Relaxed structures from a DFT study of the aqueous equilibrium [Ru(NH3)5(H2O)]²⁺ + NH3 ⇌ [Ru(NH3)6]²⁺ + H2O

They can include metastable forms and fragments. Learned potentials proposed many of the starting structures.

A dissolved species (18 H, 6 N and 1 Ru atoms, charge +2, singlet), relaxed in B3LYP-D4 in a continuum of water:
25
pbc="F F F"
Ru 0.006 0 -0.009
N -0.796 -1.531 1.278
H -1.811 -1.641 1.193
H -0.624 -1.35 2.271
H -0.405 -2.46 1.098
N 0.801 1.537 -1.284
H 1.082 1.196 -2.208
H 0.131 2.291 -1.464
H 1.632 1.997 -0.898
N -0.784 1.506 1.314
H -1.764 1.346 1.565
H -0.753 2.451 0.921
H -0.281 1.565 2.205
N 1.836 -0.04 1.12
H 2.528 0.649 0.809
H 2.314 -0.945 1.079
H 1.693 0.15 2.117
N -1.839 0.039 -1.117
H -2.655 -0.189 -0.541
H -2.042 0.954 -1.529
H -1.864 -0.624 -1.898
N 0.788 -1.511 -1.321
H 0.061 -2.008 -1.846
H 1.434 -1.145 -2.028
H 1.312 -2.239 -0.825

A dissolved species (18 H, 6 N and 1 Ru atoms, charge +2, singlet), relaxed in B3LYP-D4 in a continuum of water:
25
pbc="F F F"
Ru -0.002 0.009 0.009
N -0.704 -1.599 1.253
H -1.321 -2.249 0.756
H -1.239 -1.286 2.069
H 0.053 -2.177 1.63
N 0.703 1.601 -1.255
H 0.411 1.496 -2.231
H 0.375 2.529 -0.97
H 1.725 1.669 -1.282
N -0.889 1.447 1.337
H -1.356 2.213 0.841
H -0.214 1.898 1.962
H -1.603 1.045 1.952
N 1.835 0.076 1.124
H 2.632 0.4 0.567
H 2.112 -0.84 1.49
H 1.802 0.697 1.939
N -1.829 -0.075 -1.126
H -2.231 -1.017 -1.168
H -2.573 0.524 -0.755
H -1.707 0.213 -2.102
N 0.881 -1.439 -1.323
H 0.191 -2.053 -1.765
H 1.405 -1.017 -2.095
H 1.543 -2.065 -0.854

A dissolved species with 12 outer waters (42 H, 6 N, 12 O and 1 Ru atoms, charge +2, singlet), relaxed in B3LYP-D4 in a continuum of water:
61
pbc="F F F"
Ru -0.28 -1.196 1.397
N -0.908 -2.392 3.076
H -1.838 -2.804 2.957
H -0.953 -1.864 3.952
H -0.282 -3.18 3.264
N 0.354 -0.011 -0.275
H 0.146 -0.451 -1.173
H -0.078 0.916 -0.32
H 1.362 0.154 -0.282
N -1.154 0.555 2.299
H -2.108 0.741 1.976
H -0.622 1.405 2.094
H -1.207 0.501 3.319
N 1.575 -0.791 2.428
H 2.095 0.022 2.076
H 2.229 -1.577 2.383
H 1.433 -0.614 3.426
N -2.127 -1.645 0.39
H -2.496 -2.565 0.642
H -2.873 -0.975 0.601
H -2.035 -1.644 -0.632
N 0.623 -2.921 0.479
H 0.726 -3.72 1.111
H 0.097 -3.273 -0.326
H 1.564 -2.708 0.13
O 3.314 -1.821 -0.675
H 4.203 -2.2 -0.603
H 3.452 -0.85 -0.846
O 3.641 0.823 -1.128
H 2.932 1.185 -1.709
H 3.47 1.21 -0.236
O 1.598 1.788 -2.784
H 1.208 0.955 -3.144
H 0.909 2.157 -2.211
O 3.08 1.703 1.411
H 2.336 2.359 1.397
H 3.802 2.139 1.888
O -0.913 2.953 -0.626
H -1.637 3.205 0.009
H -0.859 3.687 -1.257
O -2.887 3.457 1.165
H -3.346 2.582 1.118
H -2.519 3.502 2.06
O -2.815 1.139 -1.725
H -2.045 1.684 -1.46
H -2.446 0.291 -2.068
O -3.96 0.974 0.714
H -3.621 0.973 -0.222
H -4.925 0.927 0.644
O 1.978 -2.696 -2.87
H 2.476 -2.416 -2.059
H 1.351 -3.367 -2.56
O 0.582 -0.587 -3.787
H 1.133 -1.362 -3.485
H 0.618 -0.603 -4.755
O 1.021 3.451 1.302
H 0.497 3.491 2.116
H 0.371 3.244 0.59
O -1.833 -1.254 -2.685
H -2.413 -1.651 -3.352
H -0.994 -1.033 -3.16
